Relaxed structures from a DFT study of the reaction Ge (adatom) + Ga (top layer) → Ge (top layer) + Ga (adatom) (incorporation of an adatom) on clean GaN(11-20)

They can include metastable forms and reference structures, such as a clean host or a free molecule. Learned potentials proposed many of the starting structures, and made any amorphous part.

A slab (Ga40GeH16N40), relaxed in r2SCAN+rVV10 with the first 32 atoms held:
97
Lattice="11.0051 0 0 0 10.3482 0 0 0 22.5" pbc="T T F"
H 3.844 2.071 6
H 9.347 2.071 6
H 1.658 4.658 6
H 7.161 4.658 6
H 3.844 7.245 6
H 9.347 7.245 6
H 1.658 9.832 6
H 7.161 9.832 6
H 1.394 2.281 6.458
H 6.897 2.281 6.458
H 4.109 4.868 6.458
H 9.611 4.868 6.458
H 1.394 7.455 6.458
H 6.897 7.455 6.458
H 4.109 10.042 6.458
H 9.611 10.042 6.458
Ga 0.917 0 7.284
Ga 6.42 0 7.284
N 0.917 1.949 7.284
N 6.42 1.949 7.284
Ga 4.585 2.587 7.284
Ga 10.088 2.587 7.284
N 4.585 4.536 7.284
N 10.088 4.536 7.284
Ga 0.917 5.174 7.284
Ga 6.42 5.174 7.284
N 0.917 7.123 7.284
N 6.42 7.123 7.284
Ga 4.585 7.761 7.284
Ga 10.088 7.761 7.284
N 4.585 9.71 7.284
N 10.088 9.71 7.284
Ga 3.642 0.032 8.86
Ga 9.147 0.029 8.87
N 3.687 1.971 8.896
N 9.19 1.972 8.894
Ga 1.854 2.617 8.872
Ga 7.358 2.626 8.874
N 1.819 4.561 8.888
N 7.312 4.565 8.897
Ga 3.652 5.198 8.867
Ga 9.143 5.194 8.875
N 3.681 7.148 8.881
N 9.19 7.144 8.888
Ga 1.851 7.788 8.867
Ga 7.361 7.778 8.869
N 1.812 9.736 8.901
N 7.318 9.729 8.889
N 4.578 4.564 10.438
N 6.44 7.148 10.449
N 0.924 7.155 10.448
Ga 4.613 7.779 10.429
Ga 0.881 0.038 10.463
Ga 6.423 0.036 10.454
N 0.932 1.983 10.461
N 6.445 1.978 10.466
Ga 4.612 2.625 10.457
Ga 10.092 2.619 10.469
N 10.076 4.566 10.458
Ga 0.907 5.198 10.459
Ga 6.421 5.19 10.522
Ga 10.089 7.785 10.46
N 4.58 9.737 10.455
N 10.055 9.74 10.468
Ga 3.632 0.048 12.007
N 3.645 7.146 12.014
Ga 9.139 0.017 12.116
N 3.681 1.976 12.085
N 9.167 1.961 12.089
Ga 1.855 2.623 12.097
Ga 7.353 2.644 12.122
N 1.865 4.565 12.057
N 7.324 4.571 12.105
Ga 3.708 5.194 12.087
Ga 9.137 5.18 12.111
N 9.181 7.134 12.073
Ga 7.346 7.726 12.105
Ga 1.836 7.784 12.071
N 1.829 9.738 12.079
N 7.313 9.693 12.075
Ga 6.241 0.118 13.423
Ga 10.27 2.748 13.449
Ga 0.774 5.329 13.431
Ga 4.789 7.756 13.364
Ga 10.27 7.895 13.448
Ga 0.723 0.147 13.498
Ga 4.781 2.82 13.45
N 6.385 1.909 13.63
N 0.935 1.965 13.645
N 4.668 4.628 13.606
N 10.117 4.557 13.637
N 6.435 7.086 13.636
N 0.958 7.15 13.652
N 4.52 9.648 13.68
N 10.064 9.706 13.656
Ge 6.528 5.178 14.024
Ga 3.089 9.915 14.966
